Relaxed structures from a DFT study of Ta on Si's site in SiGe (F-43m)

They can include metastable forms and reference structures, such as a clean host or a free molecule. Learned potentials proposed many of the starting structures, and made any amorphous part.

A periodic cell (Ge128Si127Ta, net moment 1 μB), relaxed in r2SCAN:
256
Lattice="-11.0935 11.0935 11.0935 11.0935 -11.0935 11.0935 11.0935 11.0935 -11.0935" pbc="T T T"
Si 9.708 9.707 -9.707
Ge 8.321 8.321 -8.32
Si 9.707 6.935 -6.932
Si 6.934 9.707 -6.936
Ge 8.327 11.093 -5.555
Ge 8.322 5.546 -5.546
Ge 13.868 5.577 -5.512
Ge 11.092 8.323 -5.543
Si 9.705 4.162 -4.154
Si 15.254 4.164 -4.15
Si 6.934 6.932 -4.161
Si 9.705 9.709 -4.159
Si 6.944 12.482 -4.175
Si 12.477 6.954 -4.138
Ge 2.772 2.773 -2.774
Ge 8.318 2.774 -2.769
Ge 13.866 2.775 -2.768
Ge 5.548 5.544 -2.775
Ge 11.092 5.551 -2.768
Ge 8.318 8.32 -2.773
Ge 5.562 11.092 -2.799
Ge 8.318 13.866 -2.774
Ge 5.544 16.639 -2.773
Si 4.155 1.387 -1.382
Si 9.706 1.387 -1.384
Si 15.253 1.387 -1.384
Si 6.932 4.16 -1.384
Si 12.479 4.162 -1.384
Si 4.158 6.929 -1.391
Si 9.705 6.936 -1.383
Si 6.93 9.707 -1.389
Si 4.179 12.479 -1.42
Si 9.704 12.48 -1.386
Si 6.929 15.251 -1.386
Ge 2.832 11.019 -0.084
Ge 2.77 -0.001 0.001
Ge 8.319 0 0.001
Ge 13.865 0 0.001
Ge 19.414 0 0.001
Ge 0.002 2.774 0.001
Ge 5.545 2.773 0.001
Ge 11.094 2.773 0.001
Ge 16.64 2.773 0.001
Ge 2.772 5.545 -0.002
Ge 8.323 5.543 0.001
Ge 13.867 5.549 0.001
Ge 0.005 8.316 -0.005
Ge 5.555 8.306 -0.002
Ge 11.092 8.323 0.002
Ge 8.316 11.093 -0.001
Ge 5.541 13.862 -0.001
Ge 2.767 16.644 -0.005
Ge 0 19.415 -0.002
Si 4.158 -1.387 1.387
Si 9.708 -1.385 1.386
Si 15.251 -1.385 1.387
Si 1.386 1.387 1.387
Si 6.932 1.387 1.387
Si 12.48 1.387 1.387
Si 18.027 1.387 1.387
Si -1.386 4.16 1.387
Si 4.158 4.16 1.387
Si 9.708 4.158 1.387
Si 15.251 4.158 1.386
Si 1.386 6.93 1.387
Si 6.938 6.926 1.388
Si 12.479 6.936 1.387
Si 4.172 9.687 1.391
Si 9.703 9.709 1.386
Ta 1.386 12.48 1.387
Si 6.93 12.48 1.387
Si 4.172 15.273 1.382
Si 1.386 18.03 1.387
Ge 2.772 -2.772 2.775
Ge 8.323 -2.77 2.773
Ge 0.002 -0.001 2.772
Ge 5.545 0 2.772
Ge 11.094 0 2.773
Ge 16.64 0 2.772
Ge -2.773 2.773 2.772
Ge 2.77 2.774 2.772
Ge 8.319 2.773 2.772
Ge 13.865 2.773 2.773
Ge 0 5.545 2.775
Ge 5.545 5.546 2.773
Ge 11.092 5.549 2.772
Ge 16.636 5.543 2.773
Ge 2.767 8.316 2.779
Ge 8.317 8.322 2.772
Ge 5.541 11.098 2.774
Ge -2.769 13.862 2.774
Ge 8.316 13.867 2.774
Ge 0.005 16.645 2.779
Ge -0.06 11.019 2.858
Ge 2.832 13.942 2.858
Si 4.158 -4.156 4.165
Si 1.386 -1.386 4.162
Si 6.932 -1.386 4.158
Si 12.479 -1.389 4.157
Si -1.383 1.387 4.156
Si 4.155 1.386 4.156
Si 9.706 1.387 4.158
Si 15.253 1.387 4.158
Si -4.16 4.16 4.158
Si 1.386 4.159 4.162
Si 6.931 4.16 4.157
Si 12.48 4.162 4.157
Si -1.386 6.929 4.165
Si 4.158 6.932 4.162
Si 9.705 6.937 4.156
Si -4.158 9.707 4.162
Si 1.382 9.669 4.204
Si 6.929 9.709 4.159
Si -1.407 12.479 4.194
Si 4.179 12.481 4.194
Si 9.704 12.48 4.16
Si -4.157 15.251 4.159
Si 1.39 15.291 4.204
Si 6.93 15.253 4.162
Ge 8.318 -5.547 5.547
Ge 5.548 -2.771 5.549
Ge 11.092 -2.777 5.541
Ge 16.642 -2.777 5.541
Ge 2.772 0.001 5.548
Ge 8.318 -0.001 5.542
Ge 13.866 -0.002 5.542
Ge 0 2.773 5.548
Ge 5.539 2.774 5.538
Ge 11.093 2.775 5.542
Ge 16.641 2.774 5.542
Ge -2.776 5.544 5.549
Ge 8.317 5.55 5.541
Ge 13.867 5.551 5.541
Ge -5.546 8.32 5.547
Ge 5.544 8.321 5.547
Ge 11.091 8.333 5.533
Ge 8.318 11.094 5.547
Ge -5.545 13.866 5.547
Ge 2.773 5.544 5.551
Ge -0.002 8.29 5.582
Ge -2.79 11.092 5.573
Ge 2.771 11.09 5.558
Ge 0.001 13.871 5.558
Ge 5.562 13.868 5.573
Si 6.934 -4.159 6.935
Si 12.477 -4.18 6.912
Si 4.16 -1.385 6.936
Si 9.705 -1.389 6.927
Si 15.254 -1.391 6.924
Si 1.386 1.387 6.935
Si 6.921 1.385 6.918
Si 12.479 1.387 6.926
Si -1.388 4.158 6.936
Si 4.16 4.158 6.935
Si 9.705 4.164 6.924
Si 15.254 4.162 6.927
Si -4.161 6.932 6.935
Si 6.932 6.934 6.932
Si 12.482 6.954 6.912
Si -6.933 9.709 6.932
Si -1.388 9.702 6.943
Si 4.16 9.705 6.94
Si 9.706 9.709 6.931
Si -4.172 12.482 6.949
Si 1.386 12.48 6.941
Si 6.944 12.478 6.949
Si 1.389 6.913 6.955
Ge 8.327 -8.32 8.329
Ge 5.549 -5.544 8.326
Ge 11.092 -5.549 8.316
Ge 2.774 -2.76 8.334
Ge 8.321 -2.773 8.32
Ge 13.868 -2.804 8.285
Ge -0.001 0.001 8.322
Ge 5.548 0.001 8.32
Ge 11.094 -0.004 8.309
Ge 2.773 2.772 8.322
Ge 8.303 2.775 8.294
Ge 13.865 2.777 8.309
Ge -0.002 5.534 8.334
Ge 5.547 5.547 8.32
Ge 11.091 5.577 8.285
Ge -2.777 8.317 8.326
Ge 2.774 8.316 8.326
Ge 8.318 8.323 8.318
Ge -5.555 11.093 8.329
Ge -0.001 11.092 8.325
Ge 5.547 11.093 8.325
Si 9.711 -9.708 9.711
Si 6.934 -6.934 9.71
Si 12.479 -6.934 9.705
Si 4.161 -4.157 9.711
Si 9.707 -4.162 9.705
Si 1.385 -1.379 9.715
Si 6.937 -1.385 9.708
Si 12.484 -1.425 9.663
Si 4.162 1.387 9.707
Si 9.686 1.388 9.673
Si 1.387 4.152 9.715
Si 6.936 4.159 9.705
Si 12.475 4.198 9.663
Si -6.935 6.935 9.705
Si -1.389 6.93 9.711
Si 4.161 6.931 9.71
Si 9.707 6.937 9.702
Si -4.162 9.707 9.71
Si 1.386 9.705 9.71
Si 6.934 9.707 9.709
Ge 11.034 2.848 11.009
Ge 8.321 -5.548 11.094
Ge 5.549 -2.771 11.095
Ge 2.775 0.004 11.097
Ge 8.324 0.005 11.093
Ge -0.003 2.769 11.097
Ge 5.55 2.773 11.093
Ge -2.777 5.544 11.095
Ge 2.774 5.544 11.095
Ge 8.311 5.561 11.092
Ge -5.549 8.321 11.094
Ge -0.001 8.318 11.095
Ge 5.543 8.324 11.094
Si 6.927 -4.168 12.479
Si 4.162 -1.385 12.481
Si 9.694 -1.406 12.476
Si 1.386 1.387 12.48
Si 6.936 1.387 12.48
Si -1.39 4.158 12.481
Si 4.162 4.158 12.48
Si 9.694 4.18 12.485
Si -4.155 6.941 12.479
Si 1.386 6.931 12.48
Si 6.927 6.941 12.482
Ge 2.774 -2.771 13.865
Ge 8.311 -2.788 13.868
Ge -0.003 0.004 13.864
Ge 5.55 0 13.868
Ge 2.775 2.769 13.864
Ge -0.002 5.544 13.865
Ge 5.549 5.545 13.866
Ge -5.539 5.561 13.868
Ge 2.773 8.318 13.866
Si 1.387 -1.379 15.246
Si 1.385 4.152 15.246
Si 4.161 6.93 15.25
Si 4.161 -4.158 15.251
Si 4.162 1.387 15.253
Si -1.389 6.931 15.25
Ge 2.773 0.001 16.639
Ge -0.001 2.772 16.639
Ge 2.774 5.534 16.627
Si 1.386 1.387 18.026
Si -1.388 4.158 18.026
Si 4.16 4.158 18.025
Ge 2.773 -2.771 19.41
Ge 0 0.001 19.412
Si 1.386 -1.386 20.798

A periodic cell (Ge128Si127Ta, charge -1, net moment 2 μB), relaxed in r2SCAN:
256
Lattice="-11.0935 11.0935 11.0935 11.0935 -11.0935 11.0935 11.0935 11.0935 -11.0935" pbc="T T T"
Ge 8.319 8.319 -8.319
Si 6.935 9.707 -6.935
Si 6.931 15.252 -6.933
Ge 8.331 11.094 -5.558
Ge 13.863 5.571 -5.522
Ge 5.547 8.319 -5.548
Ge 11.092 8.32 -5.546
Ge 5.547 13.867 -5.546
Si 15.256 4.163 -4.159
Si 6.935 6.931 -4.162
Si 4.162 9.704 -4.161
Si 9.708 9.707 -4.162
Si 6.95 12.479 -4.177
Si 4.156 15.25 -4.156
Si 12.48 6.95 -4.143
Ge 2.772 2.774 -2.772
Ge 8.319 2.774 -2.774
Ge 5.547 5.545 -2.774
Ge 11.092 5.547 -2.774
Ge 8.321 8.319 -2.774
Ge 5.57 11.097 -2.797
Ge 2.772 13.866 -2.767
Ge 5.544 16.638 -2.771
Si 4.152 1.387 -1.379
Si 15.253 1.387 -1.389
Si 1.387 4.162 -1.386
Si 6.935 4.158 -1.386
Si 12.48 4.16 -1.389
Si 4.162 6.932 -1.389
Si 9.708 6.932 -1.386
Si 6.934 9.704 -1.389
Si 4.185 12.467 -1.412
Si 9.704 12.48 -1.386
Si 6.929 15.25 -1.383
Si 4.156 18.023 -1.383
Si 1.386 20.798 -1.386
Ge 2.84 11.026 -0.067
Ge 2.77 -0.002 0.003
Ge 8.32 0.001 0
Ge 13.863 0.003 -0.001
Ge 19.414 -0.001 0.001
Ge 0.003 2.775 0.003
Ge 5.545 2.774 0.001
Ge 11.096 2.77 -0.001
Ge 16.639 2.772 0
Ge 2.773 5.55 0
Ge 8.331 5.536 0.001
Ge 13.865 5.546 0
Ge 0.001 8.326 0.002
Ge 5.57 8.296 0.004
Ge 11.092 8.321 0.001
Ge 8.316 11.093 0
Ge 5.54 13.866 0.002
Ge 2.772 16.635 0.002
Ge -0.001 19.41 0
Si 4.159 -1.389 1.388
Si 9.713 -1.38 1.387
Si 15.246 -1.38 1.387
Si 1.386 1.387 1.387
Si 6.933 1.387 1.387
Si 12.48 1.387 1.387
Si 18.026 1.387 1.387
Si -1.387 4.162 1.388
Si 4.159 4.162 1.386
Si 9.713 4.153 1.387
Si 15.246 4.153 1.387
Si 1.386 6.938 1.387
Si 6.95 6.917 1.386
Si 12.48 6.933 1.387
Si 4.185 9.682 1.374
Si 9.704 9.707 1.386
Ta 1.386 12.48 1.387
Si 6.928 12.48 1.387
Si 4.185 15.279 1.4
Si 1.386 18.023 1.387
Si -1.387 20.798 1.386
Ge 8.331 -2.762 2.773
Ge 13.865 -2.773 2.774
Ge 0.003 -0.002 2.77
Ge 5.545 -0.001 2.773
Ge 11.096 0.003 2.775
Ge 16.639 0.001 2.774
Ge -2.773 2.774 2.773
Ge 2.77 2.775 2.77
Ge 8.32 2.772 2.774
Ge 13.863 2.77 2.775
Ge -0.001 5.55 2.774
Ge 5.547 5.547 2.774
Ge 11.094 5.546 2.774
Ge 16.629 5.536 2.773
Ge 2.771 8.326 2.772
Ge 8.319 8.32 2.774
Ge -0.068 11.026 2.841
Ge 5.54 11.095 2.772
Ge -2.768 13.866 2.772
Ge 2.84 13.934 2.841
Ge 8.316 13.867 2.774
Ge 0.001 16.635 2.772
Ge 2.773 19.41 2.774
Si 4.162 -4.159 4.163
Si 9.708 -4.158 4.16
Si 1.387 -1.389 4.16
Si 6.935 -1.385 4.16
Si 12.48 -1.386 4.162
Si -1.38 1.387 4.153
Si 4.152 1.386 4.153
Si 9.707 1.387 4.163
Si 15.253 1.386 4.162
Si 1.385 4.162 4.16
Si 6.931 4.16 4.159
Si 12.479 4.16 4.162
Si -1.39 6.932 4.163
Si 4.156 6.937 4.157
Si 9.706 6.935 4.159
Si 15.251 6.932 4.16
Si -4.162 9.704 4.163
Si 1.373 9.682 4.185
Si 6.929 9.711 4.157
Si -1.412 12.467 4.185
Si 4.185 12.494 4.186
Si -4.157 15.25 4.157
Si 1.399 15.279 4.186
Si -1.383 18.023 4.157
Ge 8.321 -5.546 5.548
Ge 5.547 -2.772 5.548
Ge 11.092 -2.774 5.548
Ge 2.772 -0.001 5.546
Ge 8.319 0 5.548
Ge 0 2.774 5.546
Ge 5.535 2.773 5.536
Ge -2.775 5.545 5.548
Ge 2.773 5.547 5.547
Ge 8.318 5.548 5.545
Ge 13.867 5.547 5.548
Ge -5.549 8.319 5.548
Ge 5.544 8.322 5.545
Ge 11.093 8.331 5.536
Ge 2.772 11.095 5.541
Ge 8.319 11.093 5.548
Ge -5.547 13.867 5.547
Ge 0.001 13.866 5.541
Ge -2.772 16.638 5.545
Ge 13.866 0 5.55
Ge 11.093 2.773 5.55
Ge 0.003 8.296 5.571
Ge -2.798 11.097 5.571
Ge 5.57 13.863 5.571
Si 9.708 -6.933 6.935
Si 6.935 -4.158 6.936
Si 12.48 -4.177 6.917
Si 4.16 -1.385 6.935
Si 9.71 -1.383 6.937
Si 1.386 1.387 6.934
Si 6.916 1.387 6.917
Si 12.48 1.387 6.938
Si -1.387 4.158 6.935
Si 4.158 4.16 6.932
Si 9.704 4.163 6.933
Si -4.163 6.931 6.936
Si 6.93 6.936 6.931
Si 12.479 6.95 6.917
Si -6.936 9.707 6.935
Si -1.39 9.704 6.935
Si 4.156 9.711 6.93
Si 9.706 9.709 6.932
Si 1.386 12.48 6.929
Si -1.383 15.25 6.93
Si -6.934 15.252 6.932
Si 1.385 6.917 6.95
Si -4.177 12.479 6.95
Si 6.95 12.481 6.95
Ge 8.331 -8.321 8.331
Ge 5.547 -5.546 8.322
Ge 11.092 -5.546 8.32
Ge 2.772 -2.762 8.331
Ge 8.322 -2.771 8.323
Ge 13.863 -2.798 8.296
Ge -0.001 0.001 8.321
Ge 5.547 0 8.32
Ge 11.094 0.001 8.326
Ge -2.775 2.774 8.32
Ge 2.773 2.772 8.321
Ge 8.295 2.77 8.296
Ge 0 5.536 8.331
Ge 5.544 5.548 8.319
Ge 11.096 5.571 8.296
Ge -8.32 8.319 8.32
Ge -2.775 8.319 8.322
Ge 2.773 8.32 8.32
Ge 8.318 8.322 8.319
Ge -5.558 11.094 8.331
Ge -0.001 11.093 8.317
Ge 5.547 11.093 8.32
Ge 2.773 13.867 8.317
Si 9.713 -9.707 9.714
Si 6.935 -6.933 9.709
Si 4.16 -4.158 9.709
Si 9.71 -4.156 9.711
Si 1.386 -1.38 9.714
Si 6.937 -1.383 9.711
Si 12.493 -1.412 9.682
Si 4.162 1.387 9.707
Si 9.681 1.4 9.682
Si 1.386 4.153 9.714
Si 6.932 4.163 9.704
Si 12.466 4.185 9.682
Si -1.387 6.932 9.709
Si 4.158 6.935 9.707
Si 9.704 6.934 9.704
Si -4.162 9.707 9.709
Si 1.385 9.707 9.705
Si 6.931 9.708 9.707
Si -1.387 12.48 9.705
Ge 11.025 2.841 11.026
Ge 8.319 -5.546 11.093
Ge 5.547 -2.774 11.093
Ge 2.775 0.003 11.097
Ge 8.325 0.001 11.095
Ge -0.002 2.77 11.097
Ge 5.549 2.773 11.094
Ge -2.775 5.547 11.093
Ge 2.773 5.546 11.095
Ge 8.295 5.571 11.097
Ge -5.547 8.32 11.093
Ge 0 8.321 11.093
Ge 5.535 8.331 11.094
Si 6.916 -4.177 12.481
Si 4.162 -1.386 12.481
Si 9.681 -1.412 12.494
Si 1.386 1.387 12.48
Si 6.937 1.387 12.48
Si -1.389 4.16 12.481
Si 4.162 4.16 12.48
Si 9.681 4.185 12.467
Si 1.386 6.933 12.48
Si -4.144 6.95 12.481
Si 6.916 6.95 12.48
Ge 2.773 -2.773 13.866
Ge 8.295 -2.798 13.864
Ge -0.002 0.003 13.864
Ge 5.549 0 13.867
Ge 2.775 2.77 13.864
Ge -0.001 5.546 13.866
Ge 5.547 5.547 13.868
Ge -5.523 5.571 13.864
Si 1.386 -1.38 15.247
Si 1.386 4.153 15.247
Si -1.389 1.387 15.253
Si 4.162 1.386 15.253
Si -4.16 4.163 15.256
Si 4.16 6.932 15.252
Ge 2.773 0.001 16.64
Ge -0.001 2.772 16.64
Ge 2.772 5.536 16.629
Si 1.386 1.387 18.027
Ge 0 -0.001 19.415
